Relaxed structures: Pm-3m MgAg(110) on P63mc AlN(10-10)

6 cells of MgAg(110) on 6 of AlN(10-10), with [1-10] along [1-210]; the film is strained by +0.9% and +0.1% in the plane and −0.3% along its normal. The learned potential PET-MAD placed the film on the substrate, for up to three pairs of terminations. DFT then relaxed up to 6 Å on each side of the interface, with the rest of the substrate held and the rest of the film rigid, and the same atoms of each slab alone.

The interface (30 Ag, 84 Al, 30 Mg and 84 N atoms), relaxed in r2SCAN+rVV10:
228
Lattice="9.3047 0 0 0 9.9436 0 0 0 43.2" pbc="T T F"
N 3.1 3.088 7.379
N 6.202 3.088 7.379
N 9.303 3.088 7.379
N 3.1 8.06 7.379
N 6.202 8.06 7.379
N 9.303 8.06 7.379
Al 3.099 4.838 7.575
Al 6.2 4.838 7.575
Al 9.302 4.838 7.575
Al 3.099 9.81 7.575
Al 6.2 9.81 7.575
Al 9.302 9.81 7.575
Al 1.55 2.504 8.145
Al 4.652 2.504 8.145
Al 7.753 2.504 8.145
Al 1.55 7.476 8.145
Al 4.652 7.476 8.145
Al 7.753 7.476 8.145
N 1.548 0.605 8.208
N 4.65 0.605 8.208
N 7.751 0.605 8.208
N 1.548 5.576 8.208
N 4.65 5.576 8.208
N 7.751 5.576 8.208
N 1.55 3.065 10.018
N 4.651 3.065 10.018
N 7.753 3.065 10.018
N 1.55 8.037 10.018
N 4.651 8.037 10.018
N 7.753 8.037 10.018
Al 1.55 4.949 10.054
Al 4.651 4.949 10.054
Al 7.753 4.949 10.054
Al 1.55 9.921 10.054
Al 4.651 9.921 10.054
Al 7.753 9.921 10.054
N 3.1 0.586 10.905
N 6.202 0.586 10.905
N 9.303 0.586 10.905
Al 3.1 2.49 10.901
Al 6.202 2.49 10.901
Al 9.304 2.49 10.901
N 3.1 5.558 10.905
N 6.202 5.558 10.905
N 9.303 5.558 10.905
Al 3.1 7.461 10.901
Al 6.202 7.461 10.901
Al 9.304 7.461 10.901
N 0 3.066 12.699
N 3.102 3.066 12.699
N 6.203 3.066 12.699
Al 0 4.963 12.699
Al 3.102 4.963 12.699
Al 6.203 4.963 12.699
N 0 8.038 12.699
N 3.102 8.038 12.699
N 6.203 8.038 12.699
Al 0 9.935 12.699
Al 3.102 9.935 12.699
Al 6.203 9.935 12.699
N 1.551 0.58 13.595
N 4.652 0.58 13.595
N 7.754 0.58 13.595
Al 1.551 2.478 13.595
Al 4.652 2.478 13.595
Al 7.754 2.478 13.595
N 1.551 5.552 13.595
N 4.652 5.552 13.595
N 7.754 5.552 13.595
Al 1.551 7.449 13.595
Al 4.652 7.449 13.595
Al 7.754 7.449 13.595
N 1.551 3.066 15.385
N 4.652 3.066 15.385
N 7.754 3.066 15.385
Al 1.551 4.963 15.385
Al 4.652 4.963 15.385
Al 7.754 4.963 15.385
N 1.551 8.038 15.385
N 4.652 8.038 15.385
N 7.754 8.038 15.385
Al 1.551 9.935 15.385
Al 4.652 9.935 15.385
Al 7.754 9.935 15.385
N 0 0.58 16.281
N 3.102 0.58 16.281
N 6.203 0.58 16.281
Al 0 2.478 16.281
Al 3.102 2.478 16.281
Al 6.203 2.478 16.281
N 0 5.552 16.281
N 3.102 5.552 16.281
N 6.203 5.552 16.281
Al 0 7.449 16.281
Al 3.102 7.449 16.281
Al 6.203 7.449 16.281
N 0 3.066 18.071
N 3.102 3.066 18.071
N 6.203 3.066 18.071
Al 0 4.963 18.071
Al 3.102 4.963 18.071
Al 6.203 4.963 18.071
N 0 8.038 18.071
N 3.102 8.038 18.071
N 6.203 8.038 18.071
Al 0 9.935 18.071
Al 3.102 9.935 18.071
Al 6.203 9.935 18.071
N 1.551 0.58 18.967
N 4.652 0.58 18.967
N 7.754 0.58 18.967
Al 1.551 2.478 18.967
Al 4.652 2.478 18.967
Al 7.754 2.478 18.967
N 1.551 5.552 18.967
N 4.652 5.552 18.967
N 7.754 5.552 18.967
Al 1.551 7.449 18.967
Al 4.652 7.449 18.967
Al 7.754 7.449 18.967
N 1.544 8.037 20.746
N 4.659 8.037 20.746
N 1.549 3.068 20.756
N 4.654 3.068 20.756
N 7.754 3.068 20.766
Al 1.552 4.964 20.773
Al 4.651 4.964 20.773
Al 7.754 4.967 20.773
N 7.754 8.037 20.756
Al 1.555 9.939 20.764
Al 4.648 9.94 20.764
Al 7.754 9.937 20.756
N 0 0.584 21.641
N 6.203 0.584 21.641
Al 3.101 2.487 21.641
Al 3.102 7.428 21.596
Al 6.207 7.441 21.647
Al 9.301 7.441 21.647
N 3.101 0.595 21.661
Al 0.003 2.477 21.652
Al 6.2 2.476 21.652
N 0.003 5.548 21.666
N 3.101 5.537 21.687
N 6.2 5.548 21.666
N 3.101 8.066 23.339
Al 6.232 0.006 23.445
Al 9.276 0.006 23.445
N 3.101 3.071 23.449
N 6.213 8.053 23.44
N 9.295 8.053 23.441
N 0.03 3.074 23.464
N 6.173 3.074 23.463
Al 0.012 4.972 23.493
Al 6.191 4.973 23.493
Al 3.101 9.935 23.474
Al 3.101 4.991 23.55
Al 1.598 7.468 24.228
Al 4.606 7.468 24.227
N 1.528 0.527 24.341
N 4.675 0.526 24.341
N 7.754 0.641 24.282
Al 1.576 2.389 24.299
Al 4.627 2.389 24.299
Al 7.753 2.478 24.306
N 7.754 5.531 24.328
Al 7.754 7.401 24.337
N 1.528 5.622 24.375
N 4.675 5.623 24.375
Mg 0.965 9.628 26.255
Mg 5.226 9.63 26.258
Mg 0.869 5.985 26.406
Mg 5.32 5.983 26.408
Ag 7.748 4.443 26.473
Ag 7.749 1.084 26.689
Ag 3.093 4.238 26.682
Ag 3.096 7.822 26.682
Ag 3.094 1.477 26.768
Ag 7.748 7.948 26.844
Mg 0.632 2.866 26.958
Mg 5.557 2.866 26.959
Ag 0.779 7.83 28.821
Ag 5.407 7.83 28.818
Ag 0.77 1.053 28.923
Ag 5.416 1.055 28.925
Mg 3.093 6.149 28.918
Mg 7.745 6.126 28.908
Mg 3.093 9.491 28.926
Mg 7.747 2.858 28.982
Ag 0.766 4.627 28.974
Ag 5.42 4.625 28.976
Mg 7.745 9.517 29.038
Mg 3.092 2.868 29.089
Ag 3.093 1.199 31.277
Ag 7.745 1.199 31.277
Mg 0.767 2.856 31.277
Mg 5.419 2.856 31.277
Ag 3.093 4.513 31.277
Ag 7.745 4.513 31.277
Mg 0.767 6.17 31.277
Mg 5.419 6.17 31.277
Ag 3.093 7.828 31.277
Ag 7.745 7.828 31.277
Mg 0.767 9.485 31.277
Mg 5.419 9.485 31.277
Mg 3.093 2.855 33.531
Mg 7.746 2.855 33.531
Mg 3.093 6.17 33.531
Mg 7.746 6.17 33.531
Mg 3.093 9.484 33.531
Mg 7.746 9.484 33.531
Ag 0.768 1.199 33.604
Ag 5.42 1.199 33.604
Ag 0.768 4.513 33.604
Ag 5.42 4.513 33.604
Ag 0.768 7.828 33.604
Ag 5.42 7.828 33.604
Ag 3.09 1.198 35.735
Ag 7.742 1.198 35.735
Ag 3.09 4.513 35.735
Ag 7.742 4.513 35.735
Ag 3.09 7.827 35.735
Ag 7.742 7.827 35.735
Mg 0.764 2.855 35.946
Mg 5.416 2.855 35.946
Mg 0.764 6.17 35.946
Mg 5.416 6.17 35.946
Mg 0.764 9.484 35.946
Mg 5.416 9.484 35.946

The strained slab of Pm-3m MgAg(110) alone (30 Ag and 30 Mg atoms), relaxed in r2SCAN+rVV10:
60
Lattice="9.3047 0 0 0 9.9436 0 0 0 22.4" pbc="T T F"
Mg 0.761 2.826 6.473
Mg 5.412 2.826 6.472
Mg 0.76 6.141 6.473
Mg 5.413 6.141 6.473
Mg 0.761 9.455 6.472
Mg 5.412 9.455 6.472
Ag 3.086 1.168 6.693
Ag 7.739 1.169 6.693
Ag 3.086 4.485 6.693
Ag 7.739 4.482 6.694
Ag 3.086 7.797 6.693
Ag 7.739 7.799 6.693
Ag 0.762 1.169 8.859
Ag 5.414 1.169 8.859
Mg 3.088 2.827 8.907
Mg 7.741 2.826 8.908
Ag 0.762 4.484 8.859
Ag 5.415 4.483 8.859
Mg 3.088 6.141 8.908
Mg 7.74 6.141 8.907
Ag 0.762 7.798 8.859
Ag 5.415 7.798 8.859
Mg 3.088 9.455 8.908
Mg 7.74 9.456 8.908
Ag 3.087 1.169 11.205
Ag 7.74 1.169 11.205
Mg 0.761 2.826 11.205
Mg 5.413 2.826 11.205
Ag 3.087 4.483 11.205
Ag 7.74 4.483 11.205
Mg 0.761 6.141 11.205
Mg 5.413 6.141 11.205
Ag 3.087 7.798 11.205
Ag 7.74 7.798 11.205
Mg 0.761 9.455 11.205
Mg 5.413 9.455 11.205
Ag 0.762 1.169 13.532
Ag 5.414 1.169 13.532
Mg 3.088 2.825 13.459
Mg 7.74 2.825 13.459
Ag 0.762 4.484 13.532
Ag 5.414 4.484 13.532
Mg 3.088 6.14 13.459
Mg 7.74 6.14 13.459
Ag 0.762 7.798 13.532
Ag 5.414 7.798 13.532
Mg 3.088 9.454 13.459
Mg 7.74 9.454 13.459
Ag 3.084 1.169 15.663
Ag 7.736 1.169 15.663
Ag 3.084 4.483 15.663
Ag 7.736 4.483 15.663
Ag 3.084 7.798 15.663
Ag 7.736 7.798 15.663
Mg 0.758 2.825 15.874
Mg 5.41 2.825 15.874
Mg 0.758 6.14 15.874
Mg 5.41 6.14 15.874
Mg 0.758 9.454 15.874
Mg 5.41 9.454 15.874
